Relaxed structures from a DFT study of these cases:
- an O vacancy with added NH near the interface of amorphous HfO2 on amorphous InGa3Zn2O8
- an O vacancy near the interface of amorphous HfO2 on amorphous InGa3Zn2O8

They can include metastable forms and reference structures, such as a clean host or a free molecule. Learned potentials proposed many of the starting structures, and made any amorphous part.

A periodic cell (Ga30HHf40In10NO159Zn20, charge +1, net moment 1 μB), relaxed in HSE06:
261
Lattice="11 0 0 0 11 0 0 0 25.96" pbc="T T T"
O 6.301 8.412 0.011
Ga 0.868 4.866 0.185
O 0.625 1.337 0.364
Ga 1.815 9.355 0.554
O 4.508 5.764 0.728
O 4.287 10.997 0.654
O 0.582 8.018 0.791
O 10.272 5.846 0.938
O 3.458 8.476 0.907
Zn 4.759 1.9 0.989
In 9.736 2.447 1.086
O 7.71 9.976 1.323
Zn 7.282 0.865 1.709
O 1.83 5.508 1.676
O 7.187 5.875 1.705
Zn 7.091 7.979 1.786
In 9.78 9.838 1.838
O 1.018 10.362 1.926
Ga 1.393 1.294 2.118
O 6.221 2.624 2.136
Zn 5.719 4.588 2.094
Ga 4.5 9.781 2.086
O 3.144 2.028 2.17
Ga 0.511 6.777 2.263
O 9.059 7.805 2.323
O 0.584 3.025 2.376
In 3.461 6.776 2.449
O 9.343 0.88 2.47
O 8.9 3.732 2.536
Ga 8.905 5.614 2.516
Zn 2.623 3.844 2.686
O 5.217 8.084 2.853
O 5.765 0.058 2.977
O 1.712 7.861 3.142
O 4.228 4.916 3.358
O 10.596 5.791 3.541
O 3.33 10.173 3.452
Zn 7.566 2.868 3.612
Zn 4.035 1.01 3.689
Ga 1.502 9.666 3.719
Ga 0.167 4.068 3.87
O 10.297 9.658 3.981
O 1.173 0.757 4.059
O 8.184 6.076 4.263
In 10.092 0.807 4.496
In 9.056 7.969 4.471
Ga 6.747 10.652 4.451
O 1.898 4.263 4.554
Ga 5.449 7.888 4.695
O 7.101 8.889 4.657
O 8.027 0.963 4.928
O 3.462 6.899 4.867
O 10.249 2.968 5.02
O 6.606 3.585 5.065
Ga 3.455 5.059 5.139
O 3.693 1.942 5.275
Ga 7.218 5.213 5.512
O 1.621 9.321 5.575
O 5.895 6.447 5.698
O 5.887 0.221 5.971
In 1.909 1.24 6.006
Zn 5.08 2.904 6.131
Ga 2.758 8.032 6.104
O 4.572 8.695 6.317
O 9.735 7.908 6.428
O 10.816 0.332 6.54
Zn 0.014 9.329 6.657
Ga 7.467 1.082 6.751
Ga 10.463 3.399 6.785
O 4.083 4.528 6.803
Ga 4.738 10.377 7.092
O 7.964 5.202 7.218
O 1.059 2.636 7.306
O 10.549 5.143 7.283
O 3.034 0.013 7.385
Zn 5.658 7.243 7.394
O 6.332 2.315 7.537
O 9.11 2.31 7.546
Ga 9.137 6.616 7.585
O 2.05 7.444 7.693
O 8.324 10.759 7.792
Ga 9.944 0.636 8.194
O 7.402 7.644 8.218
Zn 0.93 5.915 8.252
In 7.714 3.612 8.589
O 0.399 9.836 8.644
O 5.78 10.385 8.593
Ga 4.237 4.681 8.715
Ga 7.446 9.409 8.836
O 4.543 6.659 8.868
Ga 2.197 10.355 8.892
Zn 1.763 2.682 9.014
Zn 5.512 1.522 9.14
O 3.77 2.909 9.139
O 10.198 6.922 9.182
Ga 2.85 7.407 9.428
O 6.041 4.639 9.48
O 2.363 5.491 9.589
O 3.454 9.191 9.575
O 1.967 0.795 9.969
O 9.956 0.987 10.034
O 7.241 2.017 10.022
Ga 10.718 8.716 9.991
O 8.935 9.331 10.123
In 6.33 6.632 10.153
O 8.932 4.146 10.324
O 6.416 8.823 10.471
Ga 9.56 5.86 10.622
O 1.33 7.862 10.579
Ga 4.873 9.906 10.647
O 4.862 0.73 10.74
O 1.146 3.17 10.772
Ga 8.345 0.882 10.965
In 3.35 2.041 11.133
Zn 0.53 0.481 11.177
O 8.145 6.833 11.153
Zn 7.364 3.435 11.399
Ga 1.841 4.86 11.373
O 3.525 4.043 11.733
O 10.968 5.348 11.667
Ga 7.94 8.789 11.663
O 5.084 6.708 11.84
O 0.084 9.634 11.83
In 10.342 3.121 12.055
O 7.684 10.679 12.182
O 4.503 9.434 12.375
O 8.41 2.069 12.454
Ga 4.679 5.122 12.549
Ga 1.129 8.074 12.466
N 6.442 4.421 12.699
O 2.088 6.354 12.784
O 2.924 1.094 12.907
O 0.11 1.304 12.914
Zn 5.666 8.115 13.156
O 1.215 3.772 13.374
H 7.034 4.926 13.36
O 10.588 7.46 13.397
O 7.579 8.225 13.351
Zn 10.355 10.433 13.444
Zn 3.395 10.299 13.575
O 9.586 4.254 13.715
Hf 0.169 5.547 13.83
Hf 7.419 0.833 14.042
O 2.117 8.663 14.02
Hf 1.744 2.062 14.143
O 4.24 5.265 14.342
Zn 8.973 7.604 14.532
Hf 3.117 6.961 14.675
O 8.85 10.688 14.705
O 5.713 1.973 14.807
O 4.909 7.901 14.934
O 0.294 10.529 15.129
O 6.147 10.519 15.211
O 8.543 2.119 15.28
O 1.578 5.758 15.308
Hf 5.15 3.806 15.38
O 6.977 4.763 15.448
O 3.033 10.86 15.411
O 3.14 2.887 15.517
O 9.962 5.916 15.566
Hf 8.856 4.125 15.674
O 0.657 1.929 15.837
Hf 9.95 0.818 16.089
O 8 7.863 16.177
Hf 1.531 9.43 16.174
Hf 4.729 0.57 16.272
Hf 6.176 8.739 16.362
O 2.696 7.701 16.569
O 10.937 8.067 16.779
O 10.907 4.028 16.963
Hf 0.537 6.116 17.014
Hf 1.836 2.971 17.212
O 5.212 4.061 17.294
O 4.74 9.801 17.434
O 9.966 10.389 17.547
O 8.361 4.338 17.637
O 5.47 7.22 17.605
O 6.02 1.208 17.701
Hf 9.077 8.502 17.819
O 3.492 1.795 17.88
O 9.539 1.849 17.864
O 2.117 10.084 17.909
O 2.09 4.857 17.968
Hf 6.766 5.604 17.961
O 7.337 9.617 17.994
Hf 3.631 8.095 18.419
O 1.041 1.747 18.64
O 8.157 6.847 18.749
Hf 10.017 3.659 18.843
Hf 5.246 2.773 18.916
O 10.702 5.768 18.873
O 1.671 7.572 19.059
Hf 10.17 0.483 19.245
Hf 6.562 0.024 19.348
Hf 2.693 0.472 19.349
O 6.114 4.71 19.574
O 3.82 6.402 19.627
O 10.086 8.396 19.596
O 6.957 2.098 19.869
Hf 1.767 5.66 19.896
O 4.67 0.944 20.009
O 3.504 9.447 20.005
O 8.465 10.822 20.15
O 8.814 4.514 20.204
O 0.822 10.736 20.187
O 0.712 3.93 20.267
O 9.887 2.111 20.456
O 4.149 3.439 20.479
Hf 9.433 6.469 20.459
Hf 0.866 8.749 20.57
O 6.226 9.816 20.998
O 2.366 1.606 21.139
Hf 4.698 5.336 21.223
Hf 7.59 3.331 21.337
O 0.38 6.762 21.29
O 8.086 7.696 21.364
Hf 0.574 2.358 21.518
O 2.637 5.602 21.731
Hf 4.416 9.073 21.855
Hf 8.171 9.636 21.859
O 5.301 7.206 21.993
O 10.31 9.476 21.976
Hf 4.186 2.028 22.063
O 6.589 4.926 22.061
O 2.315 8.438 22.074
O 9.09 5.652 22.431
O 6.201 2.18 22.529
O 4.223 10.978 22.53
O 4.203 3.998 22.93
O 8.67 2.841 22.967
Hf 7.239 6.69 22.959
O 0.456 3.506 23.127
Hf 1.651 6.782 23.078
O 0.442 0.964 23.226
O 7.241 8.721 23.518
O 8.722 10.764 23.526
Hf 10.719 10.179 23.788
Hf 9.636 4.407 23.904
O 3.162 1.718 24.032
O 0.359 8.216 23.966
O 4.283 8.934 24.009
Hf 7.089 2.221 24.424
O 3.119 6.385 24.398
O 0.323 5.803 24.503
O 5.803 5.996 24.481
Hf 3.924 10.862 24.563
O 6.077 0.32 24.686
Hf 1.258 2.209 24.663
O 8.525 6.529 24.699
Hf 4.137 4.515 24.817
O 1.913 10.29 24.951
O 8.034 3.923 25.105
Hf 7.519 9.988 25.164
O 5.41 3.024 25.411
Hf 10.213 7.37 25.395
Hf 4.649 7.484 25.366
O 10.678 3.509 25.533
O 2.328 3.841 25.473
O 9.638 9.418 25.533
Zn 7.216 5.502 25.808
O 8.206 1.282 25.887

A periodic cell (Ga30HHf40In10NO159Zn20, charge +1, net moment 1 μB), relaxed in HSE06:
261
Lattice="11 0 0 0 11 0 0 0 25.96" pbc="T T T"
O 6.307 8.403 0.002
Ga 0.875 4.861 0.175
O 0.623 1.327 0.366
Ga 1.815 9.348 0.553
O 4.513 5.757 0.726
O 4.299 10.989 0.655
O 0.572 8.02 0.803
O 10.275 5.843 0.94
O 3.459 8.468 0.904
Zn 4.757 1.895 0.981
In 9.733 2.438 1.081
O 7.707 9.966 1.321
Zn 7.28 0.853 1.711
O 1.828 5.499 1.673
O 7.185 5.861 1.702
Zn 7.085 7.966 1.776
In 9.774 9.821 1.839
O 1.016 10.353 1.932
Ga 1.387 1.283 2.118
O 6.216 2.617 2.136
Zn 5.706 4.58 2.072
Ga 4.5 9.776 2.087
O 3.139 2.016 2.17
Ga 0.509 6.765 2.265
O 9.041 7.789 2.335
O 0.577 3.011 2.383
In 3.461 6.766 2.433
O 9.338 0.869 2.471
O 8.905 3.726 2.541
Ga 8.901 5.612 2.515
Zn 2.605 3.833 2.678
O 5.217 8.077 2.849
O 5.763 0.051 2.99
O 1.713 7.849 3.144
O 4.217 4.9 3.349
O 10.591 5.784 3.546
O 3.329 10.166 3.457
Zn 7.552 2.877 3.606
Zn 4.034 1.009 3.689
Ga 1.502 9.657 3.714
Ga 0.143 4.053 3.87
O 10.275 9.641 3.988
O 1.159 0.747 4.066
O 8.178 6.054 4.273
In 10.075 0.787 4.494
In 9.031 7.956 4.481
Ga 6.732 10.646 4.472
O 1.877 4.248 4.555
Ga 5.436 7.876 4.691
O 7.083 8.882 4.681
O 8.017 0.946 4.947
O 3.466 6.887 4.856
O 10.22 2.955 5.024
O 6.6 3.565 5.08
Ga 3.439 5.044 5.119
O 3.686 1.946 5.274
Ga 7.208 5.196 5.523
O 1.594 9.302 5.568
O 5.9 6.448 5.707
O 5.87 0.22 5.994
In 1.893 1.263 5.997
Zn 5.066 2.906 6.146
Ga 2.742 8.021 6.079
O 4.544 8.693 6.303
O 10.796 0.313 6.547
O 9.691 7.89 6.455
Zn 10.992 9.303 6.65
Ga 7.453 1.089 6.764
Ga 10.401 3.371 6.792
O 4.055 4.539 6.794
Ga 4.71 10.371 7.097
O 7.96 5.163 7.226
O 1.021 2.644 7.299
O 10.52 5.117 7.307
O 3.001 0.009 7.37
Zn 5.616 7.245 7.388
O 6.308 2.304 7.564
O 9.06 2.28 7.567
Ga 9.121 6.576 7.6
O 2.001 7.425 7.658
O 8.284 10.733 7.805
Ga 9.916 0.593 8.188
Zn 0.973 5.84 8.166
O 7.364 7.585 8.277
O 5.737 10.272 8.602
In 7.663 3.615 8.65
Ga 4.19 4.706 8.706
O 0.343 9.805 8.656
Ga 7.418 9.374 8.817
O 4.486 6.707 8.862
Ga 2.143 10.367 8.87
Zn 1.728 2.682 9.005
O 3.731 2.928 9.112
Zn 5.433 1.642 9.166
O 10.108 6.896 9.236
O 5.986 4.693 9.425
Ga 2.786 7.415 9.4
O 2.346 5.483 9.554
O 3.372 9.192 9.572
O 1.895 0.808 9.933
O 9.894 0.943 10.022
Ga 10.684 8.687 10.025
O 7.11 2.167 10.145
In 6.267 6.653 10.13
O 8.885 9.262 10.158
O 8.951 4.062 10.331
O 6.408 8.804 10.497
O 4.737 0.711 10.634
Ga 9.636 5.733 10.606
O 1.291 7.822 10.581
Ga 4.83 9.902 10.581
O 1.199 3.171 10.795
Ga 8.306 1.077 10.958
Zn 0.485 0.458 11.149
In 3.292 2.071 11.132
O 8.052 6.375 11.29
Ga 1.894 4.89 11.381
Zn 7.448 3.598 11.647
O 3.557 4.08 11.687
O 0.015 5.311 11.693
Ga 7.831 9.172 11.687
O 0.055 9.618 11.822
O 5.168 6.614 11.884
In 10.469 3.092 12.167
H 7.971 6.893 12.151
O 7.49 10.898 12.157
O 4.553 9.417 12.334
O 8.581 2.103 12.484
Ga 1.143 8.076 12.47
Ga 4.84 4.988 12.556
O 2.092 6.362 12.789
O 3.049 1.117 12.921
O 0.244 1.249 12.923
N 6.261 3.877 13.111
Zn 5.676 8.057 13.122
O 7.691 8.064 13.101
O 1.256 3.741 13.422
O 10.608 7.442 13.383
Zn 10.419 10.474 13.457
Zn 3.469 10.297 13.556
O 9.638 4.274 13.761
Hf 0.225 5.542 13.865
O 2.151 8.681 13.992
Hf 7.399 0.969 14.089
Hf 1.867 2.032 14.199
O 4.253 5.291 14.333
Zn 9.08 7.688 14.539
O 8.849 10.771 14.62
Hf 3.16 6.957 14.655
O 5.691 1.912 14.931
O 4.953 7.929 14.9
O 0.256 10.477 15.172
O 6.181 10.524 15.22
O 8.539 2.186 15.325
Hf 5.306 3.853 15.261
O 1.624 5.771 15.324
O 3.021 10.916 15.37
O 3.187 2.914 15.523
O 10.016 5.966 15.597
Hf 8.904 4.203 15.719
O 7.038 4.968 15.656
O 0.7 1.895 15.848
Hf 9.959 0.835 16.087
O 8.055 8.02 16.077
Hf 1.577 9.442 16.169
Hf 4.726 0.597 16.297
Hf 6.182 8.768 16.369
O 2.731 7.706 16.559
O 10.982 8.094 16.795
O 10.956 4.044 16.948
Hf 0.606 6.158 17.043
Hf 1.878 2.986 17.207
O 5.294 3.997 17.242
O 4.716 9.781 17.413
O 9.917 10.408 17.542
O 5.498 7.204 17.583
O 6.041 1.167 17.727
O 8.43 4.297 17.686
Hf 9.085 8.505 17.809
O 3.518 1.778 17.872
O 9.591 1.854 17.863
Hf 6.781 5.554 17.878
O 2.104 10.125 17.901
O 2.135 4.857 17.986
O 7.32 9.579 18.037
Hf 3.671 8.07 18.413
O 1.074 1.784 18.66
O 8.204 6.822 18.671
Hf 10.073 3.653 18.846
Hf 5.28 2.777 18.895
O 10.747 5.758 18.879
O 1.696 7.554 19.034
Hf 10.186 0.479 19.243
Hf 6.579 0.019 19.373
Hf 2.708 0.481 19.353
O 6.138 4.687 19.545
O 3.853 6.399 19.627
O 10.109 8.398 19.583
O 6.983 2.087 19.868
Hf 1.795 5.648 19.909
O 4.684 0.941 20.022
O 3.515 9.433 19.993
O 8.865 4.506 20.22
O 0.836 10.734 20.185
O 8.488 10.818 20.159
O 0.747 3.933 20.301
Hf 9.45 6.467 20.436
O 9.908 2.104 20.457
O 4.163 3.434 20.46
Hf 0.892 8.743 20.551
O 6.242 9.811 21.021
O 2.381 1.595 21.149
Hf 4.734 5.323 21.203
Hf 7.619 3.325 21.319
O 0.399 6.763 21.28
O 8.092 7.686 21.338
Hf 0.591 2.348 21.525
O 2.671 5.611 21.736
Hf 4.428 9.062 21.851
Hf 8.194 9.623 21.856
Hf 4.209 2.018 22.046
O 6.616 4.92 22.046
O 5.321 7.199 21.991
O 10.332 9.462 21.975
O 2.326 8.437 22.069
O 9.115 5.666 22.434
O 6.222 2.172 22.522
O 4.23 10.968 22.528
O 4.225 3.986 22.916
Hf 7.258 6.683 22.948
O 8.689 2.838 22.961
O 0.472 3.496 23.137
Hf 1.664 6.781 23.072
O 0.457 0.955 23.229
O 7.271 8.707 23.517
O 8.737 10.756 23.524
Hf 10.733 10.171 23.786
Hf 9.65 4.401 23.897
O 3.176 1.712 24.037
O 0.378 8.212 23.975
O 4.292 8.925 24.005
Hf 7.1 2.215 24.415
O 3.125 6.375 24.399
O 0.334 5.799 24.501
O 5.811 5.985 24.475
Hf 3.936 10.856 24.558
O 6.087 0.311 24.679
Hf 1.271 2.2 24.666
O 8.533 6.52 24.702
Hf 4.147 4.503 24.798
O 1.922 10.288 24.956
O 8.046 3.913 25.1
Hf 7.528 9.98 25.16
O 5.421 3.019 25.409
Hf 10.22 7.362 25.391
Hf 4.656 7.474 25.357
O 10.686 3.504 25.536
O 2.34 3.834 25.474
O 9.643 9.41 25.534
Zn 7.224 5.49 25.802
O 8.208 1.275 25.888

A periodic cell (Ga30HHf40In10NO159Zn20), relaxed in HSE06:
261
Lattice="11 0 0 0 11 0 0 0 25.96" pbc="T T T"
O 6.25 8.406 0.014
Ga 0.853 4.847 0.163
O 0.633 1.343 0.399
Ga 1.791 9.367 0.563
O 4.496 5.749 0.733
O 4.287 10.989 0.666
O 0.465 8.106 0.849
O 10.264 5.846 0.93
O 3.424 8.461 0.908
Zn 4.762 1.89 0.992
In 9.751 2.436 1.105
O 7.711 9.965 1.29
O 1.814 5.514 1.648
Zn 7.291 0.848 1.691
O 7.174 5.85 1.7
Zn 7.066 7.967 1.774
In 9.78 9.8 1.825
O 1.041 10.375 1.956
Ga 1.403 1.291 2.147
O 6.215 2.62 2.139
Zn 5.695 4.579 2.073
Ga 4.493 9.773 2.092
O 3.151 2.029 2.189
Ga 0.501 6.773 2.253
O 9.001 7.781 2.347
O 0.587 3.025 2.4
In 3.455 6.765 2.446
O 9.345 0.853 2.471
O 8.904 3.729 2.548
Ga 8.886 5.618 2.528
Zn 2.606 3.847 2.691
O 5.208 8.076 2.857
O 5.772 0.05 2.98
O 1.715 7.845 3.135
O 4.215 4.913 3.363
O 10.588 5.795 3.537
O 3.339 10.165 3.476
Zn 7.547 2.88 3.61
Zn 4.044 1.008 3.707
Ga 1.508 9.649 3.729
Ga 0.149 4.07 3.887
O 10.289 9.633 3.972
O 1.169 0.753 4.086
O 8.183 6.048 4.292
In 10.084 0.785 4.5
In 9.035 7.957 4.49
Ga 6.741 10.648 4.465
O 1.885 4.279 4.559
Ga 5.431 7.874 4.708
O 7.082 8.882 4.679
O 8.026 0.951 4.944
O 3.467 6.9 4.883
O 10.243 2.962 5.038
O 6.603 3.567 5.088
Ga 3.449 5.056 5.151
O 3.684 1.952 5.286
Ga 7.217 5.193 5.551
O 1.607 9.291 5.581
O 5.897 6.436 5.712
O 5.87 0.234 5.975
In 1.901 1.246 6.023
Ga 2.756 8.021 6.133
Zn 5.069 2.904 6.165
O 4.568 8.692 6.332
O 9.727 7.895 6.443
O 10.802 0.318 6.551
Zn 0.01 9.314 6.679
Ga 7.452 1.096 6.763
Ga 10.444 3.399 6.805
O 4.065 4.528 6.82
Ga 4.735 10.376 7.104
O 1.04 2.625 7.327
O 10.551 5.141 7.301
O 7.96 5.181 7.26
O 3.022 -0.001 7.384
Zn 5.665 7.237 7.407
O 6.327 2.32 7.57
O 9.09 2.318 7.573
Ga 9.127 6.61 7.612
O 2.043 7.431 7.717
O 8.307 10.761 7.794
Ga 9.922 0.639 8.194
O 7.408 7.646 8.218
Zn 0.926 5.899 8.298
O 5.775 10.39 8.6
In 7.697 3.608 8.676
Ga 4.214 4.681 8.747
O 0.402 9.814 8.657
Ga 7.443 9.409 8.844
O 4.539 6.667 8.87
Ga 2.196 10.344 8.901
Zn 1.774 2.676 9.027
O 3.769 2.895 9.147
Zn 5.479 1.544 9.169
O 10.195 6.9 9.209
O 6.013 4.65 9.508
Ga 2.854 7.396 9.455
O 2.377 5.475 9.617
O 3.451 9.185 9.588
O 1.957 0.787 9.967
O 9.923 0.985 10.027
Ga 10.72 8.698 10.008
O 7.19 2.046 10.1
O 8.941 9.319 10.127
In 6.301 6.638 10.187
O 8.898 4.136 10.417
O 6.419 8.828 10.467
O 1.331 7.844 10.598
Ga 9.551 5.853 10.662
Ga 4.869 9.901 10.66
O 4.83 0.721 10.751
O 1.167 3.158 10.788
Ga 8.329 0.904 10.997
Zn 0.502 0.468 11.148
In 3.325 2.022 11.184
O 8.131 6.832 11.159
Ga 1.875 4.827 11.439
Zn 7.25 3.41 11.568
O 3.577 4.028 11.732
O 10.968 5.327 11.693
Ga 7.938 8.797 11.667
O 5.017 6.723 11.835
O 0.094 9.623 11.843
In 10.302 3.15 12.037
O 7.68 10.675 12.197
O 4.534 9.429 12.385
O 8.431 2.053 12.489
Ga 4.801 5.079 12.518
Ga 1.135 8.059 12.486
O 2.087 6.344 12.814
O 2.874 1.004 12.933
O 0.065 1.317 12.851
N 6.45 4.327 13.011
H 7.073 5.128 13.118
Zn 5.667 8.088 13.173
O 1.298 3.779 13.349
O 7.579 8.212 13.343
O 10.587 7.442 13.407
Zn 10.402 10.437 13.461
Zn 3.445 10.248 13.627
O 9.703 4.206 13.811
Hf 0.226 5.551 13.867
O 2.123 8.633 14.041
Hf 7.437 0.816 14.076
Hf 1.65 2.022 14.098
O 4.259 5.242 14.361
Zn 8.943 7.547 14.53
O 5.745 2.046 14.689
Hf 3.172 6.933 14.694
O 8.918 10.683 14.717
O 4.919 7.942 14.961
Hf 5.639 4.007 15.11
O 0.471 10.687 15.086
O 8.519 2.133 15.33
O 6.126 10.627 15.271
O 1.637 5.714 15.353
O 3.13 2.535 15.498
O 3.265 10.632 15.522
O 10.047 5.954 15.615
O 7.254 5.051 15.656
O 0.534 2.084 15.786
Hf 9.079 4.113 15.802
Hf 9.967 0.83 16.101
Hf 4.624 0.976 16.11
O 7.968 7.922 16.144
Hf 1.578 9.435 16.164
Hf 6.161 8.851 16.426
O 2.727 7.677 16.596
O 10.996 8.091 16.734
O 10.941 4.078 17.013
O 5.383 3.948 17.096
Hf 0.653 6.175 17.073
Hf 1.854 2.97 17.166
O 10.066 10.371 17.51
O 5.952 1.195 17.618
O 5.494 7.171 17.558
O 8.439 4.256 17.732
Hf 6.834 5.592 17.842
Hf 9.126 8.481 17.754
O 3.497 1.836 17.88
O 9.552 1.82 17.878
O 4.922 9.698 17.898
O 7.463 9.661 17.922
O 2.134 10.083 17.904
O 2.154 4.819 18.001
Hf 3.687 8.058 18.438
O 1.064 1.786 18.594
O 8.235 6.825 18.686
Hf 5.269 2.804 18.833
Hf 10.066 3.63 18.894
O 10.75 5.737 18.906
O 1.665 7.498 18.996
Hf 6.403 10.916 19.218
Hf 10.068 0.41 19.256
Hf 2.668 0.48 19.32
O 6.103 4.71 19.475
O 10.132 8.408 19.553
O 3.838 6.409 19.657
O 6.911 2.065 19.812
Hf 1.779 5.611 19.92
O 4.622 0.92 19.987
O 3.27 9.398 20.09
O 8.358 10.787 20.111
O 0.77 10.767 20.176
O 0.733 3.89 20.33
O 8.874 4.506 20.281
O 9.875 2.067 20.45
O 4.169 3.426 20.444
Hf 9.457 6.487 20.45
Hf 0.96 8.754 20.509
O 6.133 9.736 20.923
O 2.364 1.573 21.144
Hf 4.726 5.311 21.194
Hf 7.576 3.274 21.274
O 0.405 6.775 21.269
O 8.053 7.676 21.326
Hf 0.565 2.272 21.521
O 2.653 5.593 21.746
Hf 8.093 9.62 21.801
Hf 4.368 9.043 21.869
O 10.258 9.458 21.932
Hf 4.2 1.999 22.012
O 6.621 4.911 22.006
O 5.274 7.176 22.007
O 2.275 8.433 22.14
O 6.211 2.153 22.511
O 9.121 5.722 22.5
O 4.239 10.958 22.534
O 8.685 2.8 22.908
O 4.223 3.964 22.906
Hf 7.219 6.684 22.953
O 0.479 3.449 23.123
Hf 1.625 6.765 23.072
O 0.419 0.925 23.237
O 7.136 8.728 23.459
O 8.659 10.741 23.483
Hf 10.65 10.143 23.733
Hf 9.67 4.337 23.83
O 3.165 1.703 24.024
O 0.34 8.207 23.976
O 4.249 8.919 24.017
Hf 7.093 2.222 24.406
O 3.085 6.354 24.41
O 0.29 5.786 24.495
O 5.771 5.972 24.47
Hf 3.926 10.855 24.567
O 6.082 0.321 24.705
Hf 1.267 2.161 24.673
Hf 4.128 4.486 24.784
O 8.422 6.703 24.75
O 8.017 3.978 24.991
O 1.924 10.311 24.974
Hf 7.487 9.935 25.128
O 5.413 3.017 25.408
Hf 10.18 7.357 25.386
Hf 4.61 7.458 25.361
O 10.662 3.49 25.521
O 2.316 3.817 25.463
O 9.595 9.421 25.488
Zn 7.217 5.516 25.793
O 8.214 1.35 25.894
